Relaxed structures: ZrB2 on GaSb(110)

The contact is strained to fit the semiconductor's face, in one or more orientations, and the learned potential PET-MAD chose the terminations. DFT then relaxed each cell, with the semiconductor's middle held.

A periodic cell with two interfaces (B90Ga53Sb53Zr54), relaxed in r2SCAN:
250
Lattice="8.6722 6.1322 0 -8.6722 6.1322 0 2.7974 2.1188 44.0575" pbc="T T T"
Ga -4.336 6.132 1.084
Ga 0 6.132 1.084
Ga 4.336 6.132 1.084
Sb -6.504 7.665 1.084
Sb -2.168 7.665 1.084
Sb 2.168 7.665 1.084
Sb 6.504 7.665 1.084
Ga 0 12.264 1.084
Ga -2.168 3.066 3.252
Ga 2.168 3.066 3.252
Sb -4.336 4.599 3.252
Sb 0 4.599 3.252
Sb 4.336 4.599 3.252
Ga -2.168 9.198 3.252
Ga 2.168 9.198 3.252
Sb 0 10.731 3.252
Ga -4.336 6.132 5.42
Ga 0 6.132 5.42
Ga 4.336 6.132 5.42
Sb -6.504 7.665 5.42
Sb -2.168 7.665 5.42
Sb 2.168 7.665 5.42
Sb 6.504 7.665 5.42
Ga 0 12.264 5.42
Ga -2.19 3.089 7.571
Sb -4.353 4.649 7.649
Sb -0.006 4.578 7.57
Sb 4.303 4.581 7.564
Ga -2.192 9.226 7.573
Ga 2.174 9.231 7.55
Sb 0.009 10.731 7.594
Ga 2.161 3.008 7.675
Ga -0.095 6.211 9.641
Sb 2.13 7.63 9.643
Sb 6.56 7.566 9.64
Ga 4.313 6.175 9.665
Sb -2.249 7.73 9.756
Ga 0.083 12.249 9.778
Ga -4.361 6.136 9.911
Sb 2.147 1.617 10.002
Ga -2.026 2.875 11.802
Ga 2.194 9.08 11.808
Ga -2.269 9.386 11.821
Sb 4.236 4.805 11.908
Sb -0.235 4.877 11.886
Sb 0.064 10.664 11.937
Sb -4.234 4.35 11.957
Ga 1.98 3.378 12.138
Sb 6.955 7.66 14.241
Sb 2.228 8.116 14.341
Sb -2.468 8.824 14.441
Ga 4.036 5.436 14.536
Ga -0.603 5.823 14.465
Ga 1.297 3.548 14.634
Ga -3.503 4.184 14.618
Sb -5.504 6.689 14.595
Ga 0.308 10.905 14.635
Zr 0.703 1.044 16.212
Zr 3.733 3.072 16.211
Zr 6.553 5.159 16.21
Zr -2.991 6.484 16.246
Zr 4.641 7.849 16.234
Zr -0.141 8.466 16.237
Zr -1.146 3.716 16.269
Zr 1.76 5.817 16.265
Zr 2.7 10.469 16.273
B 1.275 3.391 17.13
B -5.464 6.808 17.128
B 0.292 10.888 17.14
B 4.173 5.471 17.173
B -0.629 6.132 17.193
B 7.039 7.49 17.234
B 2.239 8.152 17.243
B -2.568 8.854 17.211
B 5.127 10.204 17.169
B 2.237 2.035 18.016
B 5.138 4.088 18.047
B -4.502 5.438 18.034
B 0.314 4.766 18.055
B 8.001 6.132 18.058
B 3.206 6.812 18.075
B -1.606 7.495 18.072
B 6.086 8.842 18.075
B 1.27 9.516 18.071
Zr 1.746 11.916 18.936
Zr -0.175 2.375 18.971
Zr 2.729 4.42 18.951
Zr -2.093 5.105 18.968
Zr 5.61 6.47 18.974
Zr 0.794 7.144 18.988
Zr -4.019 7.83 18.952
Zr 3.681 9.187 18.979
Zr -1.136 9.876 18.955
B 2.241 2.033 19.866
B 5.13 4.085 19.888
B 0.315 4.757 19.887
B -4.512 5.449 19.875
B 8.021 6.12 19.89
B 3.205 6.804 19.902
B -1.615 7.491 19.896
B 6.088 8.853 19.9
B 1.268 9.537 19.895
B 1.277 3.399 20.8
B 4.166 5.445 20.812
B -0.654 6.125 20.814
B -5.472 6.806 20.793
B 7.054 7.49 20.814
B 2.237 8.169 20.819
B -2.579 8.852 20.807
B 5.129 10.213 20.811
B 0.308 10.896 20.808
Zr 3.682 3.059 21.701
Zr -1.134 3.741 21.713
Zr 6.574 5.103 21.714
Zr 1.755 5.782 21.714
Zr -3.064 6.467 21.707
Zr 9.467 7.146 21.703
Zr 4.647 7.83 21.717
Zr -0.172 8.512 21.715
Zr 2.718 10.558 21.709
B 1.276 3.396 22.614
B 4.167 5.442 22.62
B -0.654 6.125 22.62
B -5.472 6.808 22.61
B 7.056 7.488 22.622
B 2.237 8.171 22.623
B -2.583 8.851 22.616
B 5.126 10.217 22.62
B 0.31 10.898 22.618
B 2.238 2.037 23.536
B 5.128 4.082 23.539
B 0.308 4.764 23.542
B -4.507 5.442 23.541
B 8.017 6.128 23.543
B 3.201 6.807 23.545
B -1.618 7.487 23.542
B 6.093 8.851 23.548
B 1.275 9.534 23.543
Zr 2.718 4.422 24.445
Zr 0.793 7.148 24.448
Zr -4.027 7.826 24.444
Zr -1.135 9.874 24.448
Zr 1.757 11.919 24.445
Zr -2.1 5.104 24.451
Zr 5.61 6.469 24.453
Zr 8.5 8.512 24.451
Zr 3.684 9.191 24.454
B 2.237 2.036 25.344
B 5.127 4.08 25.346
B -1.618 7.49 25.35
B 1.271 9.535 25.349
B 0.312 4.764 25.351
B 8.019 6.127 25.353
B 3.2 6.808 25.354
B 6.09 8.851 25.361
B 4.166 11.577 25.351
B 1.277 3.402 26.265
B 4.158 5.446 26.268
B -0.655 6.13 26.272
B -5.47 6.807 26.265
B 7.052 7.493 26.284
B 2.239 8.166 26.273
B -2.577 8.846 26.263
B 5.13 10.209 26.279
B 0.306 10.901 26.268
Zr 3.684 3.055 27.177
Zr -1.13 3.744 27.198
Zr 6.569 5.102 27.185
Zr 1.755 5.787 27.201
Zr -3.059 6.465 27.204
Zr 9.469 7.149 27.198
Zr 4.639 7.831 27.218
Zr -0.171 8.515 27.195
Zr 2.713 10.554 27.184
B 1.285 3.407 28.09
B 4.159 5.427 28.092
B -0.643 6.132 28.108
B -5.466 6.802 28.099
B 7.054 7.491 28.126
B 2.224 8.181 28.105
B -2.585 8.852 28.096
B 5.123 10.218 28.126
B 0.308 10.893 28.101
B 5.126 4.065 28.928
B 0.329 4.767 28.946
B 1.264 9.539 28.94
B 2.262 2.041 28.981
B 8.011 6.122 29.007
B 3.185 6.795 29.021
B -1.617 7.5 29.001
B 6.097 8.862 29.023
B 4.151 11.58 28.955
Zr 2.742 4.384 29.931
Zr -2.045 5.098 29.919
Zr 5.584 6.398 29.896
Zr 0.784 7.187 29.938
Zr -4.03 7.847 29.917
Zr 8.554 8.541 29.913
Zr 3.615 9.223 29.946
Zr -1.165 9.903 29.928
Zr 1.759 11.893 29.916
Ga 8.027 6.248 31.521
Ga 3.2 6.819 31.537
Ga -1.635 7.538 31.614
Sb 0.399 4.747 31.739
Sb 6.1 8.682 31.672
Sb 4.26 11.599 31.679
Ga 2.158 1.87 31.753
Sb 5.095 4.056 31.832
Sb 1.087 9.679 31.939
Sb 7.228 6.521 34.23
Sb 2.89 6.635 34.249
Sb -1.587 6.908 34.272
Sb 2.559 13.124 34.348
Ga 5.027 5.052 34.364
Ga 0.567 5.328 34.361
Ga 0.741 11.139 34.373
Ga 4.798 11.681 34.375
Sb 4.962 9.837 36.349
Ga 2.878 8.209 36.43
Ga 7.122 8.202 36.373
Sb 0.541 3.708 36.459
Ga -1.533 8.294 36.517
Sb -3.724 9.739 36.533
Sb 0.7 9.694 36.542
Ga 2.7 2.225 36.572
Ga 0.629 5.185 38.637
Ga 4.965 5.185 38.637
Sb -1.539 6.718 38.637
Sb 2.797 6.718 38.637
Sb 7.133 6.718 38.637
Ga 0.629 11.317 38.637
Ga 4.965 11.317 38.637
Sb 2.797 12.85 38.637
Ga 2.797 2.119 40.805
Sb 0.629 3.652 40.805
Sb 4.965 3.652 40.805
Ga -1.539 8.251 40.805
Ga 2.797 8.251 40.805
Ga 7.133 8.251 40.805
Sb 0.629 9.784 40.805
Sb 4.965 9.784 40.805
Ga 0.629 5.185 42.973
Ga 4.965 5.185 42.973
Sb -1.539 6.718 42.973
Sb 2.797 6.718 42.973
Sb 7.133 6.718 42.973
Ga 0.629 11.317 42.973
Ga 4.965 11.317 42.973
Sb 2.797 12.85 42.973
